Relaxed structures from a DFT study of Pt(cyclo[C(CH2)CHCHCHCH])(CH3)3 adsorbed on Si-terminated PtSi(011) (axes b < a < c)

They can include metastable forms and reference structures, such as a clean host or a free molecule. Learned potentials proposed many of the starting structures, and made any amorphous part.

A slab (C9H15Pt49Si48), relaxed in rev-vdW-DF2 with the first 48 atoms held:
121
Lattice="13.2958 0 0 -5.9615 11.8844 0 0 0 27.5" pbc="T T F"
Si 6.135 1.099 6
Si 12.101 1.52 6
Si 1.321 4.07 6
Si 7.286 4.491 6
Si -3.494 7.041 6
Si 2.472 7.462 6
Si 4.988 10.012 6
Si -2.342 10.433 6
Pt 3.877 0.831 6.859
Pt 8.06 2.352 6.859
Pt -0.938 3.802 6.859
Pt 3.245 5.323 6.859
Pt 7.544 6.773 6.859
Pt -1.569 8.294 6.859
Pt 2.729 9.744 6.859
Pt 6.912 11.265 6.859
Pt 10.164 0.376 7.21
Pt 1.167 1.826 7.21
Pt 5.35 3.347 7.21
Pt 9.648 4.797 7.21
Pt 0.535 6.318 7.21
Pt 4.834 7.768 7.21
Pt -4.279 9.289 7.21
Pt 0.019 10.739 7.21
Si 7.906 0.108 8.069
Si 10.422 2.658 8.069
Si 3.091 3.079 8.069
Si 5.607 5.629 8.069
Si -1.723 6.051 8.069
Si 0.793 8.601 8.069
Si 6.758 9.022 8.069
Si -4.021 11.572 8.069
Si 4.608 0.151 9.099
Si 7.124 2.701 9.099
Si -0.206 3.122 9.099
Si 2.31 5.672 9.099
Si 8.275 6.093 9.099
Si -2.505 8.643 9.099
Si 3.461 9.065 9.099
Si 5.977 11.615 9.099
Pt 0.567 0.984 9.958
Pt 4.866 2.433 9.958
Pt 9.049 3.955 9.958
Pt 0.051 5.405 9.958
Pt 4.234 6.926 9.958
Pt 8.533 8.376 9.958
Pt -0.58 9.897 9.958
Pt 3.719 11.347 9.958
Pt 6.947 0.467 10.268
Pt 11.174 1.969 10.255
Pt 2.135 3.443 10.265
Pt 6.354 4.941 10.267
Pt -2.68 6.412 10.261
Pt 1.558 7.904 10.264
Pt 5.801 9.388 10.252
Pt -3.269 10.882 10.262
Si 2.841 1.301 11.125
Si 8.94 1.642 11.106
Si -1.965 4.271 11.111
Si 4.12 4.614 11.123
Si 6.505 7.246 11.113
Si -0.679 7.579 11.085
Si 1.719 10.208 11.113
Si 7.792 10.554 11.112
Si -0.433 1.228 12.296
Si 5.533 1.634 12.288
Si 8.025 4.195 12.279
Si 0.708 4.629 12.292
Si 3.198 7.181 12.294
Si 9.166 7.592 12.276
Si -1.591 10.142 12.3
Si 4.367 10.568 12.314
Pt 10.533 0.991 13.017
Pt 1.543 2.438 13.048
Pt 5.7 3.95 13.041
Pt 10.003 5.4 13.031
Pt 5.199 8.366 13.01
Pt -3.914 9.895 13.049
Pt 0.393 11.317 13.046
Pt 0.876 6.939 13.084
Pt -1.818 7.831 13.131
Pt 3.575 0.433 13.211
Pt 7.832 1.902 13.185
Pt -1.239 3.408 13.196
Pt 3.003 4.892 13.202
Pt 7.227 6.364 13.194
Pt 2.423 9.367 13.218
Pt 6.69 10.807 13.189
Si 9.768 3.139 14.094
Si -1.018 5.7 14.137
Si 0.137 9.09 14.144
Si 1.292 0.171 14.163
Si 3.812 2.729 14.156
Si 4.948 6.125 14.163
Si 7.461 8.652 14.169
Si 2.637 11.673 14.242
H 5.508 10.638 15.65
C -0.396 9.037 15.979
H 7.325 1.598 16.145
H -0.671 7.967 16.091
H -1.335 9.607 16.089
H 6.249 0.179 16.215
H 11.082 0.98 16.304
H 2.49 8.433 16.347
H 4.763 9.125 16.271
H 9.558 1.942 16.373
C 4.875 10.208 16.443
Pt 2.984 11.211 16.401
C 7.177 0.612 16.612
C 10.077 1.04 16.741
C 2.008 9.185 16.973
C 0.593 9.418 17.014
H 5.368 10.381 17.413
H 7.094 0.742 17.699
H 10.15 1.098 17.84
C 2.545 9.687 18.218
C 0.282 10.059 18.233
H -0.706 10.421 18.512
H 3.536 9.472 18.609
C 1.464 10.223 18.967
H 1.553 10.707 19.938

A slab (C9H15Pt49Si48), relaxed in rev-vdW-DF2 with the first 48 atoms held:
121
Lattice="13.2958 0 0 -5.9615 11.8844 0 0 0 27.5" pbc="T T F"
Si 6.135 1.099 6
Si 12.101 1.52 6
Si 1.321 4.07 6
Si 7.286 4.491 6
Si -3.494 7.041 6
Si 2.472 7.462 6
Si 4.988 10.012 6
Si -2.342 10.433 6
Pt 3.877 0.831 6.859
Pt 8.06 2.352 6.859
Pt -0.938 3.802 6.859
Pt 3.245 5.323 6.859
Pt 7.544 6.773 6.859
Pt -1.569 8.294 6.859
Pt 2.729 9.744 6.859
Pt 6.912 11.265 6.859
Pt 10.164 0.376 7.21
Pt 1.167 1.826 7.21
Pt 5.35 3.347 7.21
Pt 9.648 4.797 7.21
Pt 0.535 6.318 7.21
Pt 4.834 7.768 7.21
Pt -4.279 9.289 7.21
Pt 0.019 10.739 7.21
Si 7.906 0.108 8.069
Si 10.422 2.658 8.069
Si 3.091 3.079 8.069
Si 5.607 5.629 8.069
Si -1.723 6.051 8.069
Si 0.793 8.601 8.069
Si 6.758 9.022 8.069
Si -4.021 11.572 8.069
Si 4.608 0.151 9.099
Si 7.124 2.701 9.099
Si -0.206 3.122 9.099
Si 2.31 5.672 9.099
Si 8.275 6.093 9.099
Si -2.505 8.643 9.099
Si 3.461 9.065 9.099
Si 5.977 11.615 9.099
Pt 0.567 0.984 9.958
Pt 4.866 2.433 9.958
Pt 9.049 3.955 9.958
Pt 0.051 5.405 9.958
Pt 4.234 6.926 9.958
Pt 8.533 8.376 9.958
Pt -0.58 9.897 9.958
Pt 3.719 11.347 9.958
Pt 6.949 0.473 10.266
Pt 11.175 1.965 10.264
Pt 2.138 3.443 10.262
Pt 6.361 4.941 10.266
Pt -2.686 6.419 10.263
Pt 1.553 7.905 10.273
Pt 5.806 9.384 10.267
Pt -3.272 10.882 10.262
Si 2.841 1.301 11.125
Si 8.942 1.64 11.123
Si -1.975 4.27 11.091
Si 4.129 4.608 11.132
Si 6.511 7.24 11.127
Si -0.696 7.596 11.075
Si 1.72 10.217 11.102
Si 7.795 10.548 11.123
Si -0.42 1.202 12.284
Si 5.522 1.659 12.288
Si 8.053 4.186 12.294
Si 0.732 4.602 12.293
Si 3.229 7.159 12.29
Si 9.198 7.58 12.288
Si -1.606 10.158 12.271
Si 4.391 10.549 12.287
Pt 10.542 0.968 13.035
Pt 5.727 3.957 13.049
Pt 5.218 8.362 13.044
Pt 0.388 11.353 13.031
Pt 1.54 2.426 13.06
Pt 10.03 5.388 13.075
Pt 0.884 6.907 13.05
Pt -3.907 9.887 13.052
Pt 3.567 0.433 13.213
Pt 7.834 1.891 13.205
Pt -1.248 3.38 13.166
Pt 3.024 4.872 13.223
Pt 7.261 6.364 13.205
Pt -1.783 7.851 13.177
Pt 2.438 9.337 13.191
Pt 6.692 10.803 13.207
Si 0.158 9.119 14.042
Si -1.013 5.661 14.09
Si 1.291 0.161 14.185
Si 3.819 2.721 14.183
Si 9.775 3.129 14.156
Si 4.972 6.12 14.17
Si 7.484 8.652 14.191
Si 2.671 11.624 14.168
C -0.849 5.607 16.022
C -0.068 9.258 16.147
H 0.073 5.079 16.305
H -3.018 7.613 16.345
H -2.154 10.15 16.331
H -1.727 5.07 16.414
C -0.823 7.043 16.366
H 1.353 7.485 16.369
C -1.978 7.934 16.366
C 0.33 7.855 16.412
C -1.523 9.264 16.379
H 0.568 10.109 16.416
Pt -0.826 8.307 18.392
H -1.436 5.918 19.218
H -2.883 7.001 19.313
C -1.814 6.899 19.535
H 1.502 8.746 19.451
H -2.713 9.779 19.499
H -1.144 10.652 19.483
H 1.098 7.008 19.646
C 0.713 8.033 19.735
C -1.636 9.69 19.693
H -1.628 7.054 20.603
H -1.472 9.419 20.744
H 0.405 8.223 20.771

A slab (C9H15Pt49Si48), relaxed in rev-vdW-DF2 with the first 48 atoms held:
121
Lattice="13.2958 0 0 -5.9615 11.8844 0 0 0 27.5" pbc="T T F"
Si 6.135 1.099 6
Si 12.101 1.52 6
Si 1.321 4.07 6
Si 7.286 4.491 6
Si -3.494 7.041 6
Si 2.472 7.462 6
Si 4.988 10.012 6
Si -2.342 10.433 6
Pt 3.877 0.831 6.859
Pt 8.06 2.352 6.859
Pt -0.938 3.802 6.859
Pt 3.245 5.323 6.859
Pt 7.544 6.773 6.859
Pt -1.569 8.294 6.859
Pt 2.729 9.744 6.859
Pt 6.912 11.265 6.859
Pt 10.164 0.376 7.21
Pt 1.167 1.826 7.21
Pt 5.35 3.347 7.21
Pt 9.648 4.797 7.21
Pt 0.535 6.318 7.21
Pt 4.834 7.768 7.21
Pt -4.279 9.289 7.21
Pt 0.019 10.739 7.21
Si 7.906 0.108 8.069
Si 10.422 2.658 8.069
Si 3.091 3.079 8.069
Si 5.607 5.629 8.069
Si -1.723 6.051 8.069
Si 0.793 8.601 8.069
Si 6.758 9.022 8.069
Si -4.021 11.572 8.069
Si 4.608 0.151 9.099
Si 7.124 2.701 9.099
Si -0.206 3.122 9.099
Si 2.31 5.672 9.099
Si 8.275 6.093 9.099
Si -2.505 8.643 9.099
Si 3.461 9.065 9.099
Si 5.977 11.615 9.099
Pt 0.567 0.984 9.958
Pt 4.866 2.433 9.958
Pt 9.049 3.955 9.958
Pt 0.051 5.405 9.958
Pt 4.234 6.926 9.958
Pt 8.533 8.376 9.958
Pt -0.58 9.897 9.958
Pt 3.719 11.347 9.958
Pt 6.943 0.476 10.273
Pt 11.176 1.967 10.265
Pt 2.138 3.445 10.266
Pt 6.358 4.94 10.267
Pt -2.68 6.413 10.264
Pt 1.554 7.905 10.263
Pt 5.806 9.382 10.262
Pt -3.269 10.883 10.262
Si 2.841 1.301 11.132
Si 8.935 1.662 11.102
Si -1.97 4.271 11.123
Si 4.126 4.61 11.127
Si 6.507 7.24 11.123
Si -0.685 7.577 11.091
Si 1.714 10.212 11.075
Si 7.797 10.55 11.125
Si -0.419 1.223 12.288
Si 5.524 1.64 12.29
Si 8.034 4.199 12.286
Si 0.704 4.619 12.294
Si 3.224 7.164 12.288
Si 9.171 7.591 12.284
Si -1.602 10.146 12.293
Si 4.412 10.546 12.271
Pt 10.547 0.981 13.03
Pt 1.543 2.437 13.049
Pt 5.708 3.957 13.044
Pt 10.008 5.4 13.035
Pt 0.39 11.315 13.049
Pt 0.893 6.925 13.076
Pt 5.201 8.369 13.052
Pt -3.91 9.892 13.06
Pt 3.573 0.431 13.223
Pt 7.826 1.909 13.19
Pt -1.249 3.394 13.205
Pt 3.006 4.887 13.205
Pt 7.229 6.369 13.207
Pt -1.807 7.828 13.166
Pt 2.429 9.354 13.177
Pt 6.696 10.811 13.214
Si 2.692 11.658 14.04
Si 0.125 9.062 14.09
Si 1.294 0.177 14.183
Si 3.815 2.732 14.17
Si 9.766 3.143 14.168
Si -1.013 5.684 14.157
Si 4.951 6.113 14.191
Si 7.473 8.654 14.186
C 0.001 9.189 16.022
C 2.917 11.52 16.145
H 2.763 8.146 16.349
H -0.885 9.779 16.301
H 4.647 10.053 16.331
H 6.657 0.115 16.364
H 9.355 0.585 16.413
H -0.088 8.165 16.417
C 2.586 9.221 16.368
C 1.273 9.855 16.366
C 3.573 10.221 16.378
C 1.484 11.25 16.409
Pt 2.409 10.424 18.391
H 0.532 8.832 19.23
H 2.14 8.009 19.327
H 7.752 0.831 19.438
C 1.579 8.926 19.544
H 4.566 9.379 19.489
H 4.658 11.172 19.475
H 0.404 11.593 19.646
C 4.012 10.307 19.686
C 1.494 11.696 19.73
H 1.638 9.167 20.611
H 3.7 10.335 20.738
H 1.804 11.508 20.766

A slab (C9H15Pt49Si48), relaxed in rev-vdW-DF2 with the first 48 atoms held:
121
Lattice="13.2958 0 0 -5.9615 11.8844 0 0 0 27.5" pbc="T T F"
Si 6.135 1.099 6
Si 12.101 1.52 6
Si 1.321 4.07 6
Si 7.286 4.491 6
Si -3.494 7.041 6
Si 2.472 7.462 6
Si 4.988 10.012 6
Si -2.342 10.433 6
Pt 3.877 0.831 6.859
Pt 8.06 2.352 6.859
Pt -0.938 3.802 6.859
Pt 3.245 5.323 6.859
Pt 7.544 6.773 6.859
Pt -1.569 8.294 6.859
Pt 2.729 9.744 6.859
Pt 6.912 11.265 6.859
Pt 10.164 0.376 7.21
Pt 1.167 1.826 7.21
Pt 5.35 3.347 7.21
Pt 9.648 4.797 7.21
Pt 0.535 6.318 7.21
Pt 4.834 7.768 7.21
Pt -4.279 9.289 7.21
Pt 0.019 10.739 7.21
Si 7.906 0.108 8.069
Si 10.422 2.658 8.069
Si 3.091 3.079 8.069
Si 5.607 5.629 8.069
Si -1.723 6.051 8.069
Si 0.793 8.601 8.069
Si 6.758 9.022 8.069
Si -4.021 11.572 8.069
Si 4.608 0.151 9.099
Si 7.124 2.701 9.099
Si -0.206 3.122 9.099
Si 2.31 5.672 9.099
Si 8.275 6.093 9.099
Si -2.505 8.643 9.099
Si 3.461 9.065 9.099
Si 5.977 11.615 9.099
Pt 0.567 0.984 9.958
Pt 4.866 2.433 9.958
Pt 9.049 3.955 9.958
Pt 0.051 5.405 9.958
Pt 4.234 6.926 9.958
Pt 8.533 8.376 9.958
Pt -0.58 9.897 9.958
Pt 3.719 11.347 9.958
Pt 6.957 0.469 10.263
Pt 11.172 1.966 10.263
Pt 2.126 3.46 10.253
Pt 6.362 4.934 10.283
Pt -2.677 6.419 10.265
Pt 1.546 7.91 10.267
Pt 5.805 9.385 10.268
Pt -3.272 10.873 10.265
Si 2.863 1.304 11.026
Si 8.942 1.639 11.13
Si -1.979 4.274 11.121
Si 4.127 4.622 11.116
Si 6.512 7.243 11.129
Si -0.684 7.575 11.126
Si 1.7 10.21 11.122
Si 7.791 10.545 11.126
Si -0.466 1.222 12.288
Si 5.556 1.632 12.278
Si 8.032 4.193 12.298
Si 0.708 4.623 12.281
Si 3.244 7.17 12.29
Si 9.185 7.585 12.301
Si -1.568 10.101 12.274
Si 4.392 10.565 12.295
Pt 1.541 2.415 12.965
Pt 10.018 5.402 13.044
Pt 0.915 6.918 13.046
Pt 0.403 11.331 13.05
Pt 3.593 0.403 13.085
Pt 10.532 0.981 13.067
Pt 5.696 3.915 13.106
Pt 5.218 8.388 13.054
Pt -3.909 9.878 13.086
Pt 7.839 1.901 13.218
Pt -1.244 3.402 13.2
Pt 3.022 4.88 13.203
Pt 7.223 6.353 13.21
Pt -1.793 7.836 13.211
Pt 2.436 9.335 13.201
Pt 6.711 10.826 13.244
Si 1.365 0.208 14.05
Si 3.756 2.681 14.076
Si 9.77 3.16 14.178
Si -1 5.692 14.187
Si 4.945 6.123 14.178
Si 7.478 8.644 14.193
Si 0.154 9.072 14.172
Si 2.663 11.621 14.181
C 3.593 2.298 15.985
C 1.508 0.651 16.122
H 4.277 1.477 16.243
C 2.171 1.983 16.254
C 1.15 2.944 16.43
H 1.297 4.023 16.411
H -3.931 11.624 16.444
C 0.097 0.891 16.518
H 3.907 3.21 16.516
H 12.627 0.119 16.565
C -0.121 2.273 16.573
H -1.084 2.765 16.689
Pt 1.19 1.689 18.418
H 3.571 1.008 19.224
H 3.414 2.796 19.271
H 0.829 4.073 19.404
C 2.922 1.845 19.523
H -5.085 11.209 19.463
H -0.669 3.08 19.609
C 0.423 3.102 19.714
C 0.526 0.311 19.805
H 12.724 0.321 19.829
H 2.747 1.797 20.605
H 0.71 2.88 20.747
H 0.919 0.508 20.809

A slab (C9H15Pt49Si48), relaxed in rev-vdW-DF2 with the first 48 atoms held:
121
Lattice="13.2958 0 0 -5.9615 11.8844 0 0 0 27.5" pbc="T T F"
Si 6.135 1.099 6
Si 12.101 1.52 6
Si 1.321 4.07 6
Si 7.286 4.491 6
Si -3.494 7.041 6
Si 2.472 7.462 6
Si 4.988 10.012 6
Si -2.342 10.433 6
Pt 3.877 0.831 6.859
Pt 8.06 2.352 6.859
Pt -0.938 3.802 6.859
Pt 3.245 5.323 6.859
Pt 7.544 6.773 6.859
Pt -1.569 8.294 6.859
Pt 2.729 9.744 6.859
Pt 6.912 11.265 6.859
Pt 10.164 0.376 7.21
Pt 1.167 1.826 7.21
Pt 5.35 3.347 7.21
Pt 9.648 4.797 7.21
Pt 0.535 6.318 7.21
Pt 4.834 7.768 7.21
Pt -4.279 9.289 7.21
Pt 0.019 10.739 7.21
Si 7.906 0.108 8.069
Si 10.422 2.658 8.069
Si 3.091 3.079 8.069
Si 5.607 5.629 8.069
Si -1.723 6.051 8.069
Si 0.793 8.601 8.069
Si 6.758 9.022 8.069
Si -4.021 11.572 8.069
Si 4.608 0.151 9.099
Si 7.124 2.701 9.099
Si -0.206 3.122 9.099
Si 2.31 5.672 9.099
Si 8.275 6.093 9.099
Si -2.505 8.643 9.099
Si 3.461 9.065 9.099
Si 5.977 11.615 9.099
Pt 0.567 0.984 9.958
Pt 4.866 2.433 9.958
Pt 9.049 3.955 9.958
Pt 0.051 5.405 9.958
Pt 4.234 6.926 9.958
Pt 8.533 8.376 9.958
Pt -0.58 9.897 9.958
Pt 3.719 11.347 9.958
Pt -2.674 6.419 10.242
Pt 6.949 0.476 10.26
Pt 11.171 1.968 10.262
Pt 2.127 3.441 10.259
Pt 6.36 4.914 10.277
Pt 1.547 7.915 10.257
Pt 5.814 9.374 10.267
Pt -3.269 10.883 10.265
Si 2.836 1.303 11.109
Si 8.935 1.648 11.136
Si -1.962 4.268 11.108
Si 4.113 4.632 11.061
Si -0.688 7.583 11.116
Si 1.693 10.22 11.118
Si 7.783 10.57 11.123
Si 6.54 7.213 11.155
Si -0.417 1.234 12.292
Si 5.529 1.675 12.293
Si 8.014 4.224 12.286
Si 0.701 4.621 12.283
Si 3.227 7.193 12.269
Si 9.186 7.603 12.294
Si -1.574 10.137 12.279
Si 4.391 10.577 12.275
Pt 10.025 5.401 12.948
Pt 10.543 0.996 13.037
Pt 0.907 6.939 13.03
Pt 5.213 8.401 13.04
Pt -3.91 9.903 13.035
Pt 0.388 11.361 13.04
Pt 1.549 2.43 13.095
Pt 5.72 4.019 13.065
Pt 3.002 4.869 13.12
Pt 3.57 0.427 13.19
Pt 7.816 1.933 13.223
Pt -1.224 3.401 13.202
Pt -1.799 7.847 13.199
Pt 2.428 9.365 13.203
Pt 6.695 10.852 13.238
Pt 7.24 6.445 13.355
Si 3.796 2.704 14.127
Si 9.792 3.16 14.138
Si 4.876 6.199 14.118
Si 1.295 0.187 14.182
Si -1.004 5.702 14.169
Si 7.48 8.749 14.163
Si 0.146 9.091 14.166
Si 2.67 11.656 14.154
H 9.011 6.045 15.34
C 8.062 6.514 15.606
H 2.995 6.583 15.645
Pt 5.326 3.371 15.746
C 4.085 6.652 15.786
C 8.035 8.011 15.882
H 4.341 7.686 16.052
H 9.029 8.451 16.079
H 6.76 1.333 16.257
H 7.876 3.849 16.388
C 7.229 5.869 16.583
H 4.375 5.979 16.6
H 5.057 0.895 16.662
C 5.842 1.652 16.767
C 7.064 4.464 16.797
H 3.189 4.17 17.003
C 7.089 8.142 17.007
C 3.996 3.504 17.333
C 6.64 6.914 17.394
H 6.794 9.097 17.442
H 3.577 2.527 17.599
H 6.03 1.877 17.825
H 6.812 4.209 17.833
H 4.525 3.93 18.198
H 5.945 6.729 18.214

A slab (C9H15Pt49Si48), relaxed in rev-vdW-DF2 with the first 48 atoms held:
121
Lattice="13.2958 0 0 -5.9615 11.8844 0 0 0 27.5" pbc="T T F"
Si 6.135 1.099 6
Si 12.101 1.52 6
Si 1.321 4.07 6
Si 7.286 4.491 6
Si -3.494 7.041 6
Si 2.472 7.462 6
Si 4.988 10.012 6
Si -2.342 10.433 6
Pt 3.877 0.831 6.859
Pt 8.06 2.352 6.859
Pt -0.938 3.802 6.859
Pt 3.245 5.323 6.859
Pt 7.544 6.773 6.859
Pt -1.569 8.294 6.859
Pt 2.729 9.744 6.859
Pt 6.912 11.265 6.859
Pt 10.164 0.376 7.21
Pt 1.167 1.826 7.21
Pt 5.35 3.347 7.21
Pt 9.648 4.797 7.21
Pt 0.535 6.318 7.21
Pt 4.834 7.768 7.21
Pt -4.279 9.289 7.21
Pt 0.019 10.739 7.21
Si 7.906 0.108 8.069
Si 10.422 2.658 8.069
Si 3.091 3.079 8.069
Si 5.607 5.629 8.069
Si -1.723 6.051 8.069
Si 0.793 8.601 8.069
Si 6.758 9.022 8.069
Si -4.021 11.572 8.069
Si 4.608 0.151 9.099
Si 7.124 2.701 9.099
Si -0.206 3.122 9.099
Si 2.31 5.672 9.099
Si 8.275 6.093 9.099
Si -2.505 8.643 9.099
Si 3.461 9.065 9.099
Si 5.977 11.615 9.099
Pt 0.567 0.984 9.958
Pt 4.866 2.433 9.958
Pt 9.049 3.955 9.958
Pt 0.051 5.405 9.958
Pt 4.234 6.926 9.958
Pt 8.533 8.376 9.958
Pt -0.58 9.897 9.958
Pt 3.719 11.347 9.958
Pt 6.942 0.492 10.237
Pt 11.174 1.958 10.29
Pt 2.133 3.442 10.255
Pt 6.363 4.937 10.266
Pt -2.676 6.415 10.279
Pt 1.546 7.894 10.265
Pt 5.807 9.381 10.263
Pt -3.272 10.879 10.263
Si 1.719 10.218 11.023
Si 2.835 1.301 11.116
Si 8.941 1.645 11.126
Si -1.976 4.268 11.124
Si 4.131 4.603 11.104
Si 6.515 7.239 11.12
Si -0.685 7.58 11.104
Si 7.791 10.553 11.127
Si -0.475 1.222 12.3
Si 5.523 1.652 12.274
Si 8.076 4.187 12.298
Si 0.697 4.621 12.315
Si 3.226 7.127 12.275
Si 9.203 7.577 12.289
Si -1.612 10.136 12.283
Si 4.377 10.543 12.294
Pt 0.4 11.334 12.931
Pt 1.522 2.424 13.032
Pt 5.739 3.94 13.043
Pt 5.205 8.354 13.036
Pt 10.487 0.924 13.132
Pt 10.043 5.395 13.112
Pt 0.874 6.92 13.096
Pt 2.421 9.306 13.077
Pt -3.923 9.891 13.058
Pt 3.566 0.426 13.196
Pt 7.834 1.895 13.213
Pt -1.266 3.396 13.218
Pt 3.026 4.848 13.175
Pt 7.261 6.357 13.195
Pt -1.791 7.865 13.192
Pt 6.672 10.813 13.211
Si 4.976 6.095 14.139
Si 0.177 9.134 14.067
Si 2.546 11.56 14.137
Si 1.283 0.172 14.164
Si 3.816 2.702 14.165
Si 9.744 3.134 14.164
Si -1.008 5.726 14.223
Si 7.466 8.647 14.17
H 0.796 3.368 15.855
C 0.068 9.72 15.919
H -0.608 10.589 15.881
C 2.359 11.138 16.012
H 2.512 4.857 16.053
H 2.596 6.651 16.081
Pt -0.004 5.872 16.254
H -2.757 6.637 16.285
H 7.907 0.186 16.442
H -0.915 3.383 16.414
C 1.478 9.976 16.379
C 0.079 3.833 16.542
H 10.707 4.884 16.546
C 2.096 5.768 16.508
H 3.36 10.996 16.45
C -2.117 5.861 16.728
H -1.464 8.318 16.835
C -0.417 8.599 16.765
C 1.791 8.994 17.284
H 0.421 3.709 17.582
H 2.312 5.731 17.592
C 0.629 8.173 17.554
H -2.059 6.022 17.819
H 2.757 8.881 17.776
H 0.566 7.451 18.369
